Relaxed structures from a DFT study of one Co atom on free-standing monolayer h-BN with a single B vacancy, at 6% biaxial tension

They can include metastable forms and reference structures, such as a clean host or a free molecule. Learned potentials proposed many of the starting structures, and made any amorphous part.

A slab (B35CoN36, net moment 2 μB), relaxed in r2SCAN+rVV10:
72
Lattice="15.8962 0 0 -7.9481 13.7665 0 0 0 14" pbc="T T F"
Co -0.001 0 0.02
B 5.344 0.001 0.018
B 7.947 0.002 0.018
B 10.549 0.001 0.018
N 2.673 1.544 0.019
N 5.316 1.533 0.018
N 7.947 1.532 0.018
N 10.578 1.533 0.018
N 13.221 1.544 0.019
N -0.001 1.809 0.019
B 3.986 2.303 0.019
B 6.629 2.299 0.018
B 9.265 2.299 0.018
B 11.907 2.303 0.018
B -1.356 2.405 0.019
B 1.353 2.405 0.019
N 3.985 3.839 0.018
N 6.626 3.827 0.018
N 9.267 3.827 0.018
N 11.909 3.839 0.018
N -1.356 3.904 0.018
N 1.353 3.904 0.018
B -0.001 4.641 0.018
B 2.672 4.63 0.018
B 5.305 4.592 0.018
B 7.947 4.589 0.018
B 10.589 4.592 0.018
B 13.222 4.63 0.018
N -2.659 6.14 0.018
N -0.001 6.147 0.018
N 2.656 6.14 0.018
N 5.299 6.118 0.018
N 7.947 6.114 0.018
N 10.594 6.118 0.018
B -1.33 6.898 0.018
B 1.327 6.898 0.018
B 3.975 6.882 0.018
B 6.623 6.876 0.018
B 9.271 6.876 0.018
B 11.919 6.882 0.018
N -3.961 8.395 0.018
N -1.322 8.416 0.018
N 1.319 8.415 0.018
N 3.958 8.395 0.018
N 6.616 8.395 0.018
N 9.278 8.395 0.018
B 5.274 9.137 0.018
B 10.619 9.137 0.018
B -2.64 9.167 0.018
B -0.001 9.178 0.018
B 2.637 9.167 0.018
B 7.947 9.162 0.019
N -5.246 10.642 0.019
N 5.243 10.642 0.018
N -2.626 10.693 0.018
N -0.001 10.703 0.018
N 2.623 10.693 0.018
N 7.947 10.679 0.019
B -6.544 11.391 0.019
B -3.93 11.446 0.018
B 3.928 11.446 0.018
B 6.542 11.391 0.019
B -1.312 11.468 0.018
B 1.309 11.468 0.018
N -6.383 12.862 0.02
N 6.38 12.862 0.019
N -3.892 12.988 0.019
N -1.303 12.998 0.018
N 1.301 12.998 0.018
N 3.889 12.988 0.018
B -5.189 13.737 0.019
B 5.187 13.738 0.019
